Relaxed surfaces of CaSi2 (P-3m1)

Miller indices refer to the conventional cell with roughly a = 3.9 Å, c = 4.9 Å. A slab's termination, or an adsorbate's site, needn't be the most stable one. Unless it was free, the lattice is the bulk crystal's, which may come from another functional.

A (01-11) slab (3 Ca and 6 Si atoms), relaxed in RPBE:
9
Lattice="3.9172 0 0 -1.9586 6.0591 0 0 0 21.0966" pbc="T T F"
Si 1.959 2.15 7.401
Ca 1.959 5.773 7.785
Si 0 3.33 8.039
Si 0 4.279 10.281
Ca 1.959 1.899 10.548
Si 1.959 5.579 10.816
Si 0 0.469 13.057
Ca 0 4.085 13.311
Si 1.959 1.649 13.696

A (01-11) slab with H added as an adsorbate (6 Ca, 1 H and 12 Si atoms), relaxed in RPBE with the first 10 atoms held:
19
Lattice="1.9586 6.0591 0 -7.8344 0 0 0 0 21.0966" pbc="T T F"
Si -5.876 2.15 6.151
Si -1.959 2.15 6.151
Ca -5.876 5.773 6.535
Ca -1.959 5.773 6.535
Si -3.917 3.33 6.789
Si 0 3.33 6.789
Si -3.917 4.279 9.031
Si 0 4.279 9.031
Ca -5.876 1.899 9.298
Ca -1.959 1.899 9.298
Si -5.886 5.598 9.543
Si -1.948 5.587 9.56
Si -3.981 0.25 11.893
Si 0.064 0.265 11.87
Ca -3.942 3.961 12.048
Ca 0.031 4.011 12.028
Si -1.956 1.488 12.392
Si -5.878 1.604 12.387
H -1.949 1.42 13.91

A (01-11) slab with H added as an adsorbate (6 Ca, 1 H and 12 Si atoms), relaxed in RPBE with the first 10 atoms held:
19
Lattice="1.9586 6.0591 0 -7.8344 0 0 0 0 21.0966" pbc="T T F"
Si -5.876 2.15 6.151
Si -1.959 2.15 6.151
Ca -5.876 5.773 6.535
Ca -1.959 5.773 6.535
Si -3.917 3.33 6.789
Si 0 3.33 6.789
Si -3.917 4.279 9.031
Si 0 4.279 9.031
Ca -5.876 1.899 9.298
Ca -1.959 1.899 9.298
Si -5.875 5.568 9.565
Si -1.956 5.581 9.559
Si -3.926 0.415 11.828
Si 0.008 0.501 11.785
Ca -3.896 4 12.037
Ca -0.018 4.076 12.078
Si -1.969 1.633 12.456
Si -5.858 1.655 12.454
H -5.849 5.216 12.673

A (01-11) slab with OH added as an adsorbate (6 Ca, 1 H, 1 O and 12 Si atoms), relaxed in RPBE with the first 10 atoms held:
20
Lattice="1.9586 6.0591 0 -7.8344 0 0 0 0 21.0966" pbc="T T F"
Si -5.876 2.15 6.151
Si -1.959 2.15 6.151
Ca -5.876 5.773 6.535
Ca -1.959 5.773 6.535
Si -3.917 3.33 6.789
Si 0 3.33 6.789
Si -3.917 4.279 9.031
Si 0 4.279 9.031
Ca -5.876 1.899 9.298
Ca -1.959 1.899 9.298
Si -5.87 5.575 9.56
Si -1.964 5.551 9.628
Si 0.012 0.37 11.835
Si -3.924 0.556 11.809
Ca -3.925 4.002 12.088
Ca -0.005 4.008 12.068
Si -1.917 1.644 12.399
Si -5.908 1.693 12.402
O -1.979 5.142 12.983
H -1.97 5.528 13.879

A (01-11) slab with OH added as an adsorbate (6 Ca, 1 H, 1 O and 12 Si atoms), relaxed in RPBE with the first 10 atoms held:
20
Lattice="1.9586 6.0591 0 -7.8344 0 0 0 0 21.0966" pbc="T T F"
Si -5.876 2.15 6.151
Si -1.959 2.15 6.151
Ca -5.876 5.773 6.535
Ca -1.959 5.773 6.535
Si -3.917 3.33 6.789
Si 0 3.33 6.789
Si -3.917 4.279 9.031
Si 0 4.279 9.031
Ca -5.876 1.899 9.298
Ca -1.959 1.899 9.298
Si -1.947 5.564 9.528
Si -5.887 5.459 9.648
Si -0.009 0.855 11.5
Si -3.892 0.442 11.707
Ca 0.148 4.175 12.334
Ca -4.1 4.154 12.365
Si -5.845 1.467 12.524
Si -1.987 1.648 12.471
O -5.91 4.584 13.62
H -5.899 5.457 14.047

A (01-11) slab with OH added as an adsorbate (6 Ca, 1 H, 1 O and 12 Si atoms), relaxed in RPBE with the first 10 atoms held:
20
Lattice="1.9586 6.0591 0 -7.8344 0 0 0 0 21.0966" pbc="T T F"
Si -5.876 2.15 6.151
Si -1.959 2.15 6.151
Ca -5.876 5.773 6.535
Ca -1.959 5.773 6.535
Si -3.917 3.33 6.789
Si 0 3.33 6.789
Si -3.917 4.279 9.031
Si 0 4.279 9.031
Ca -5.876 1.899 9.298
Ca -1.959 1.899 9.298
Si -5.861 5.585 9.566
Si -1.972 5.586 9.576
Si -0.075 0.153 11.941
Si -3.83 0.124 11.964
Si -5.858 1.397 12.134
Ca 0.028 3.799 12.145
Ca -3.922 3.885 12.092
Si -1.963 1.525 12.464
O -5.888 2.469 13.565
H -5.903 2.037 14.438

A (01-11) slab (6 Ca and 12 Si atoms), relaxed in r2SCAN+rVV10:
18
Lattice="3.8777 0 0 -1.9388 5.9315 0 0 0 29.3109" pbc="T T F"
Si 1.939 2.188 7.392
Ca 1.939 5.732 7.749
Si 0 3.342 8.035
Si 0 4.189 10.288
Ca 1.939 1.884 10.463
Si 1.939 5.49 10.759
Si 0 0.183 13.06
Ca 0 3.816 13.265
Si 1.939 1.503 13.494
Si 1.939 2.072 15.817
Ca 1.939 5.69 16.045
Si 0 3.391 16.251
Si 0 4.016 18.552
Ca 1.939 1.69 18.848
Si 1.939 5.317 19.023
Si 0 0.233 21.276
Ca 0 3.774 21.562
Si 1.939 1.386 21.919

A (10-11) slab (6 Ca and 12 Si atoms), relaxed in r2SCAN+rVV10:
18
Lattice="3.8777 0 0 1.9388 5.9315 0 0 0 30.2558" pbc="T T F"
Si 1.94 1.837 7.746
Ca 3.878 4.307 8.283
Si 3.878 1.022 8.746
Si 1.939 5.24 10.371
Ca 1.939 2.156 10.963
Si 3.878 5.159 11.724
Si 3.878 3.163 13.023
Ca 3.878 0.254 13.776
Si 1.939 3.204 14.409
Si 1.939 1.282 15.847
Ca 3.878 4.232 16.48
Si 3.878 1.323 17.233
Si 1.939 5.259 18.532
Ca 1.938 2.33 19.293
Si 3.877 5.178 19.885
Si 3.877 3.464 21.509
Ca 3.877 0.179 21.972
Si 1.938 2.649 22.51

A (02-23) slab (20 Ca and 40 Si atoms), relaxed in r2SCAN+rVV10:
60
Lattice="3.8777 0 0 0 28.0798 0 0 0 26.7147" pbc="T T F"
Ca 0 27.42 7.621
Si 1.939 10.23 7.959
Si 0 24.196 7.958
Si 1.939 25.437 8.389
Si 0 11.32 8.584
Ca 0 8.038 8.791
Ca 1.939 22.06 8.831
Si 1.939 18.726 8.948
Si 0 4.672 8.992
Si 1.939 5.856 9.533
Si 0 19.849 9.591
Ca 1.939 2.483 9.728
Ca 0 16.482 9.706
Si 0 12.891 10.3
Si 0 0.169 10.433
Si 1.939 14.266 10.388
Si 1.939 26.846 10.36
Ca 0 24.622 11.042
Ca 1.939 10.61 11.104
Si 1.939 7.068 11.597
Si 0 21.092 11.612
Si 0 8.416 11.833
Si 1.939 22.446 11.832
Ca 0 4.822 12.11
Ca 1.939 18.835 12.109
Si 0 1.189 12.587
Si 1.939 15.231 12.612
Si 1.939 2.58 12.742
Si 0 16.611 12.751
Ca 0 13.079 13.318
Ca 1.939 27.049 13.396
Si 0 9.469 13.973
Si 1.939 23.517 13.963
Si 1.939 10.86 14.128
Si 0 24.897 14.103
Ca 1.939 7.226 14.604
Ca 0 21.293 14.606
Si 1.939 3.632 14.882
Si 0 17.682 14.883
Si 0 4.981 15.118
Si 1.939 19.037 15.103
Ca 0 1.439 15.611
Ca 1.939 15.506 15.673
Si 1.939 11.88 16.282
Si 0 25.863 16.327
Si 0 13.282 16.355
Si 1.939 27.237 16.414
Ca 0 9.566 16.987
Ca 1.939 23.646 17.009
Si 1.939 20.28 17.124
Si 0 6.192 17.181
Si 1.939 7.377 17.722
Si 0 21.402 17.767
Ca 1.939 4.011 17.924
Ca 0 18.069 17.884
Si 1.939 0.729 18.13
Si 0 14.691 18.325
Si 0 1.819 18.756
Si 1.939 15.932 18.757
Ca 1.939 12.708 19.094

A (12-33) slab (11 Ca and 22 Si atoms), relaxed in r2SCAN+rVV10:
33
Lattice="6.2404 0 0 1.2048 10.1884 0 0 0 25.213" pbc="T T F"
Si 2.685 1.195 7.613
Ca 5.895 0.035 7.809
Si 3.867 9.127 7.924
Si 3.916 4.721 8.529
Si 4.414 2.448 8.623
Ca 1.057 3.571 8.552
Si 5.704 5.925 9.469
Ca 2.319 7.069 9.512
Si 5.236 8.241 9.598
Si 6.966 9.474 10.645
Ca 2.352 0.473 10.654
Si 5.168 1.584 10.748
Si 0.788 2.866 11.523
Ca 3.611 4.013 11.519
Si 6.387 5.17 11.663
Si 2.027 6.414 12.44
Ca 4.819 7.547 12.606
Si 1.371 8.68 12.773
Si 3.251 9.925 13.55
Ca 4.822 0.894 13.694
Si 1.405 2.04 13.69
Si 3.265 3.322 14.465
Ca 6.081 4.433 14.559
Si 2.672 5.621 14.568
Si 4.402 6.853 15.615
Ca 1.079 8.026 15.701
Si 3.934 9.169 15.744
Si 4.019 2.458 16.59
Si 4.518 0.185 16.684
Ca 1.136 1.335 16.661
Si 5.771 5.967 17.289
Ca 2.538 4.871 17.404
Si 5.749 3.711 17.6

A (21-33) slab (11 Ca and 22 Si atoms), relaxed in r2SCAN+rVV10:
33
Lattice="6.2404 0 0 -1.2048 10.1884 0 0 0 25.8806" pbc="T T F"
Si 1.166 8.287 7.965
Ca 4.122 7.172 8.077
Si 1.118 6.01 8.224
Si 0.847 1.654 8.591
Ca 4.042 0.51 8.956
Si -0.25 9.604 9.251
Si 5.589 5.094 9.52
Ca 2.67 3.985 9.823
Si -0.184 2.905 10.302
Si 4.343 8.634 10.629
Ca 1.434 7.522 10.948
Si 4.896 6.454 11.394
Si 4.255 2.011 11.562
Ca 1.423 0.922 11.891
Si 3.683 10.046 12.407
Si 3.003 5.495 12.474
Ca 0.217 4.453 12.94
Si 3.671 3.411 13.406
Si 1.786 9.049 13.474
Ca 5.251 7.984 13.989
Si 2.418 6.896 14.318
Si 1.778 2.452 14.487
Ca 5.239 1.384 14.932
Si 2.331 0.272 15.252
Si 0.617 6.002 15.579
Ca 4.004 4.921 16.058
Si 1.085 3.812 16.361
Si -0.522 9.49 16.63
Ca 2.631 8.396 16.925
Si -0.414 7.252 17.29
Si 5.555 2.897 17.657
Ca 2.551 1.734 17.804
Si 5.507 0.619 17.915

A (21-32) slab (20 Ca and 40 Si atoms), relaxed in r2SCAN+rVV10:
60
Lattice="9.1679 0 0 1.9349 12.3298 0 0 0 26.2849" pbc="T T F"
Ca 0.134 0.252 7.734
Si 7.383 4.972 7.877
Si 8.475 11.308 8.014
Si 8.986 3.315 8.235
Si 10.136 9.767 8.393
Ca 7.135 8.059 8.555
Ca 6.045 1.947 8.678
Si 2.923 0.386 8.77
Si 4.121 6.728 8.94
Si 5.666 5.073 9.44
Si 6.688 11.39 9.479
Ca 2.611 3.576 9.593
Ca 3.716 9.789 9.659
Si 9.727 8.037 9.953
Si 8.717 1.937 10.12
Si 2.51 6.905 10.61
Si 1.555 0.836 10.702
Ca 8.562 5.176 10.764
Si 6.399 9.652 11.049
Ca 9.491 11.439 10.963
Si 5.32 3.515 11.168
Si 7.379 2.569 11.934
Si 8.45 8.747 11.852
Ca 4.239 0.798 11.959
Ca 5.245 6.919 11.957
Si 2.079 5.192 12.199
Si 3.038 11.353 12.195
Si 5.135 10.44 12.898
Si 4.121 4.313 13.052
Ca 1.949 8.65 13.122
Ca 0.953 2.528 13.162
Si 7.949 6.865 13.233
Si 6.936 0.738 13.387
Si 9.991 5.986 14.086
Si 10.967 12.154 14.09
Ca 6.825 4.258 14.328
Ca 7.831 10.379 14.326
Si 3.62 2.43 14.433
Si 4.692 8.609 14.351
Si 6.75 7.663 15.117
Si 5.671 1.526 15.236
Ca 4.515 12.069 15.322
Ca 3.508 6.002 15.521
Si 10.515 10.342 15.583
Si 9.56 4.273 15.675
Si 3.353 9.241 16.165
Si 2.343 3.141 16.332
Ca 8.354 1.389 16.626
Ca 9.459 7.602 16.692
Si 6.404 6.105 16.845
Si 7.317 12.118 16.806
Si 7.95 4.45 17.345
Si 9.147 10.791 17.514
Ca 6.025 9.231 17.607
Ca 4.936 3.119 17.73
Si 1.934 1.411 17.892
Si 3.085 7.863 18.05
Si 5.53 12.199 18.271
Si 4.687 6.206 18.408
Ca 2.769 10.925 18.551

A (21-31) slab (10 Ca and 20 Si atoms), relaxed in r2SCAN+rVV10:
30
Lattice="6.2404 0 0 0.2165 8.3047 0 0 0 26.6961" pbc="T T F"
Si 3.683 8.099 7.539
Ca 4.097 2.833 7.849
Si 4.79 6.081 7.935
Si 0.817 2.45 8.629
Ca 1.547 5.678 8.806
Si 2.16 0.616 9.279
Si 4.338 5.008 9.985
Ca 5.162 0.042 10.166
Si 6.074 3.488 10.532
Si 1.861 7.671 11.203
Ca 2.639 2.839 11.429
Si 3.686 6.283 11.855
Si 5.448 2.151 12.408
Ca 0.223 5.579 12.706
Si 1.043 0.767 13.033
Si 3.005 4.885 13.663
Ca 3.825 0.073 13.99
Si 4.839 3.501 14.289
Si 0.578 7.673 14.841
Ca 1.408 2.813 15.267
Si 2.403 6.286 15.493
Si 4.213 2.164 16.164
Ca 5.126 5.609 16.53
Si 5.949 0.644 16.711
Si 1.887 5.035 17.417
Ca 2.717 8.278 17.89
Si 3.23 3.201 18.067
Ca 6.191 2.819 18.847
Si 5.715 7.875 18.761
Si 0.581 5.857 19.157

A (02-23) slab (10 Ca and 20 Si atoms), relaxed in r2SCAN+rVV10 with the first 12 atoms held:
30
Lattice="3.8777 0 0 -1.9388 14.0399 0 0 0 26.2204" pbc="T T F"
Si 0 12.85 11.018
Si 0 0.194 11.199
Ca 1.939 10.634 11.694
Si 1.939 7.035 12.188
Si 0 8.419 12.369
Ca 0 4.819 12.863
Si 0 1.22 13.357
Si 1.939 2.604 13.538
Ca 0 13.044 14.033
Si 0 9.444 14.527
Si 1.939 10.829 14.708
Ca 1.939 7.229 15.202
Si 1.939 2.048 7.432
Si 0 3.141 8.063
Ca 1.939 13.845 8.209
Si 1.939 10.431 8.504
Si 0 11.626 8.99
Ca 0 8.248 9.296
Si 0 4.68 9.822
Si 1.939 6.047 9.969
Ca 1.939 2.395 10.553
Si 1.939 3.63 15.706
Si 0 5.022 15.861
Ca 0 1.346 16.388
Si 1.939 12.049 16.746
Si 0 13.259 17.211
Ca 0 9.827 17.48
Si 0 6.395 17.875
Si 1.939 7.641 18.285
Ca 1.939 4.381 18.545

A (20-23) slab (10 Ca and 20 Si atoms), relaxed in r2SCAN+rVV10 with the first 9 atoms held:
30
Lattice="3.8777 0 0 1.9388 14.0399 0 0 0 26.9237" pbc="T T F"
Si 3.878 9.829 12.188
Ca 3.878 6.811 12.292
Si 3.878 3.792 12.397
Si 3.878 1.605 13.357
Ca 1.939 12.626 13.462
Si 1.939 9.607 13.566
Si 1.939 7.42 14.527
Ca 1.939 4.401 14.631
Si 1.939 1.383 14.736
Si 1.939 1.422 8.1
Si 3.878 0.325 8.765
Ca 3.878 3.677 8.842
Si 3.878 6.941 8.942
Si 1.939 12.253 9.808
Si 1.939 6.109 9.941
Ca 1.939 9.262 9.95
Si 1.939 4.104 11.121
Ca 1.939 0.974 11.174
Si 3.878 12.034 11.23
Si 3.878 13.243 15.739
Si 3.878 7.103 15.832
Ca 3.878 10.134 15.775
Ca 3.878 1.995 16.993
Si 3.878 5.067 16.969
Si 1.939 12.887 17.075
Si 1.939 10.638 17.927
Si 1.939 4.315 18.048
Ca 1.939 7.597 18.095
Si 3.878 9.971 19.183
Ca 3.878 12.84 19.264

A (12-31) slab (10 Ca and 20 Si atoms), relaxed in r2SCAN+rVV10:
30
Lattice="6.2404 0 0 -0.2165 8.3047 0 0 0 26.2767" pbc="T T F"
Si 0.168 5.327 7.3
Ca 5.911 0.139 7.618
Si 5.269 3.325 7.713
Si 2.561 8.217 8.522
Ca 2.194 3.013 8.637
Si 1.586 6.103 8.965
Si 5.204 2.6 9.946
Ca 4.648 5.655 9.926
Si 4.402 0.38 10.199
Ca 1.152 0.096 11.188
Si 1.335 5.383 11.187
Si 0.776 3.07 11.411
Ca 3.617 2.814 12.511
Si 3.752 8.124 12.466
Si 3.201 5.806 12.601
Si 0.197 2.593 13.675
Si 5.886 0.275 13.811
Ca 6.021 5.585 13.765
Si 2.621 5.329 14.866
Si 2.063 3.016 15.09
Ca 2.246 8.303 15.089
Si 5.236 8.019 16.078
Si 4.434 5.799 16.331
Ca 4.99 2.744 16.351
Si 1.812 2.295 17.312
Ca 1.204 5.386 17.64
Si 0.837 0.182 17.755
Si 4.369 5.074 18.563
Ca 3.727 8.26 18.658
Si 3.229 3.072 18.977

A (12-32) slab (20 Ca and 40 Si atoms), relaxed in r2SCAN+rVV10:
60
Lattice="9.1679 0 0 -1.9349 12.3298 0 0 0 26.2849" pbc="T T F"
Ca 9.014 0.347 7.719
Si 1.802 4.983 7.896
Si 0.706 11.354 8.009
Si 0.189 3.337 8.212
Si -0.991 9.846 8.352
Ca 1.994 8.096 8.576
Ca 3.1 2.003 8.679
Si 6.036 0.619 8.971
Si 4.939 6.823 9.06
Si 2.706 11.023 9.214
Si 3.634 4.913 9.334
Ca 6.543 3.632 9.586
Ca 5.44 9.758 9.656
Si -0.859 8.462 10.234
Si 0.174 2.272 10.318
Si 6.892 6.577 10.334
Si 7.883 0.417 10.426
Ca 0.585 5.284 10.772
Ca -0.356 11.482 10.924
Si 2.185 1.981 11.542
Si 3.369 4.039 11.517
Si 1.15 8.184 11.473
Si 2.349 10.257 11.478
Ca 4.944 0.802 11.913
Ca 3.914 6.961 11.956
Si 5.498 3.7 12.547
Si 4.468 9.874 12.51
Si 6.672 5.779 12.605
Si 5.71 11.906 12.594
Ca 7.214 8.675 13.125
Ca 8.22 2.502 13.16
Si -0.406 5.398 13.68
Si 0.767 7.477 13.738
Si -1.379 11.602 13.691
Si 1.798 1.304 13.775
Ca 2.351 4.217 14.329
Ca 1.322 10.376 14.372
Si 4.08 9.197 14.742
Si 3.917 0.921 14.806
Si 5.116 2.994 14.812
Si 2.897 7.139 14.768
Ca 4.687 12.025 15.361
Ca 5.681 5.894 15.513
Si -1.618 10.761 15.859
Si -0.626 4.601 15.951
Si 6.091 8.906 15.966
Si 7.125 2.715 16.051
Ca 0.825 1.42 16.629
Ca -0.277 7.546 16.699
Si 2.632 6.264 16.951
Si 3.56 0.154 17.071
Si 1.326 4.354 17.224
Si 0.23 10.559 17.314
Ca 3.166 9.174 17.606
Ca 4.271 3.082 17.708
Si 7.257 1.332 17.933
Si 6.077 7.841 18.073
Si 3.625 12.153 18.275
Si 4.464 6.194 18.389
Ca 6.42 10.831 18.566

A (01-12) slab (8 Ca and 16 Si atoms), relaxed in r2SCAN+rVV10 with the first 9 atoms held:
24
Lattice="3.8777 0 0 0 8.3075 0 0 0 29.8512" pbc="T T F"
Ca 0 5.43 12.459
Si 1.939 3.332 13.439
Si 0 1.936 13.455
Ca 1.939 8.145 14.435
Si 1.939 4.651 15.432
Si 0 6.047 15.416
Ca 0 2.552 16.412
Si 1.939 0.454 17.392
Si 0 7.365 17.408
Si 1.939 2.05 7.379
Si 0 3.186 7.909
Ca 0 8.274 8.436
Si 1.939 6.233 9.427
Si 0 4.87 9.505
Ca 1.939 2.694 10.499
Si 0 0.581 11.481
Si 1.939 7.502 11.486
Ca 1.939 5.26 18.452
Si 1.939 1.783 19.378
Si 0 3.172 19.357
Ca 0 7.946 20.337
Si 0 4.707 21.251
Si 1.939 6.008 21.458
Ca 1.939 2.793 22.131

A (10-12) slab (16 Ca and 32 Si atoms), relaxed in r2SCAN+rVV10:
48
Lattice="3.8777 0 0 0 16.615 0 0 0 30.8315" pbc="T T F"
Ca 0 0.571 7.67
Si 0 3.403 8.077
Si 0 11.875 8.38
Si 1.939 10.729 8.938
Si 1.939 2.612 9.257
Ca 1.939 5.568 9.432
Ca 1.939 13.894 9.539
Si 1.939 8.528 9.723
Si 1.939 0.325 9.855
Si 0 8.183 11.108
Si 0 16.439 11.135
Ca 0 11.111 11.448
Ca 0 2.9 11.475
Si 0 5.901 11.774
Si 0 14.161 11.819
Si 1.939 5.44 13.096
Si 1.939 13.751 13.131
Ca 1.939 0.146 13.443
Ca 1.939 8.431 13.384
Si 1.939 3.153 13.786
Si 1.939 11.442 13.759
Si 0 2.754 15.113
Si 0 11.06 15.103
Ca 0 5.757 15.399
Ca 0 14.061 15.433
Si 0 0.449 15.719
Si 0 8.758 15.729
Si 1.939 0.05 17.046
Si 1.939 8.376 17.073
Ca 1.939 3.057 17.388
Ca 1.939 11.387 17.448
Si 1.939 6.067 17.7
Si 1.939 14.378 17.735
Si 0 5.657 19.012
Si 0 13.917 19.057
Ca 0 0.302 19.356
Ca 0 8.707 19.384
Si 0 3.379 19.697
Si 0 11.635 19.724
Si 1.939 2.878 20.976
Si 1.939 11.29 21.108
Ca 1.939 5.924 21.292
Ca 1.939 14.25 21.4
Si 1.939 0.591 21.574
Si 1.939 9.089 21.894
Si 0 7.943 22.452
Si 0 16.415 22.755
Ca 0 2.632 23.162

A (0001) slab (6 Ca and 12 Si atoms), relaxed in r2SCAN+rVV10:
18
Lattice="3.8777 0 0 0 6.7163 0 0 0 29.6881" pbc="T T F"
Ca 0 6.666 7.744
Si 0 2.259 9.386
Si 1.939 5.59 9.568
Si 0 4.443 10.319
Si 1.939 1.155 10.352
Ca 0 0.004 12.359
Ca 1.939 3.354 12.403
Si 0 2.237 14.424
Si 1.939 5.598 14.416
Si 1.939 1.121 15.264
Si 0 4.477 15.272
Ca 0 0.004 17.285
Ca 1.939 3.354 17.329
Si 0 2.203 19.336
Si 1.939 5.632 19.369
Si 0 4.485 20.12
Si 1.939 1.099 20.302
Ca 1.939 3.409 21.944

A (01-12) slab (16 Ca and 32 Si atoms), relaxed in r2SCAN+rVV10:
48
Lattice="3.8777 0 0 0 16.615 0 0 0 30.8315" pbc="T T F"
Ca 0 16.205 7.743
Si 0 4.754 8.362
Si 0 13.022 8.364
Si 1.939 14.302 8.637
Si 1.939 5.899 8.877
Ca 1.939 11.02 9.424
Ca 1.939 2.746 9.53
Si 0 8.96 10.385
Si 0 0.613 10.486
Si 1.939 7.596 10.462
Si 1.939 15.843 10.518
Ca 0 13.723 11.395
Ca 0 5.46 11.476
Si 0 10.235 12.44
Si 1.939 11.625 12.432
Si 0 1.953 12.46
Si 1.939 3.34 12.472
Ca 1.939 8.173 13.416
Ca 1.939 16.465 13.463
Si 0 6.063 14.415
Si 1.939 12.957 14.418
Si 0 14.353 14.414
Si 1.939 4.664 14.451
Ca 0 2.562 15.435
Ca 0 10.85 15.397
Si 1.939 0.455 16.413
Si 0 7.349 16.416
Si 1.939 8.748 16.381
Si 0 15.675 16.418
Ca 1.939 5.239 17.415
Ca 1.939 13.562 17.368
Si 1.939 1.787 18.399
Si 0 3.177 18.391
Si 1.939 10.072 18.359
Si 0 11.459 18.371
Ca 0 7.952 19.356
Ca 0 16.304 19.437
Si 0 12.799 20.346
Si 1.939 14.184 20.313
Si 0 4.452 20.447
Si 1.939 5.816 20.37
Ca 1.939 10.666 21.302
Ca 1.939 2.392 21.407
Si 1.939 7.513 21.954
Si 1.939 15.725 22.195
Si 0 0.39 22.468
Si 0 8.658 22.469
Ca 0 13.822 23.089
